Relaxed crystal structures

Ta2Al4C5 (R-3m), relaxed in PBEsol:
{"group": "R-3m", "cell": {"a": 3.256, "c": 40.058}, "sites": [["Ta", "6c", 0, 0, 0.363], ["Al", "6c", 0, 0, 0.087], ["Al", "6c", 0, 0, 0.1899], ["C", "3a", 0, 0, 0], ["C", "6c", 0, 0, 0.135], ["C", "6c", 0, 0, 0.2694]]}
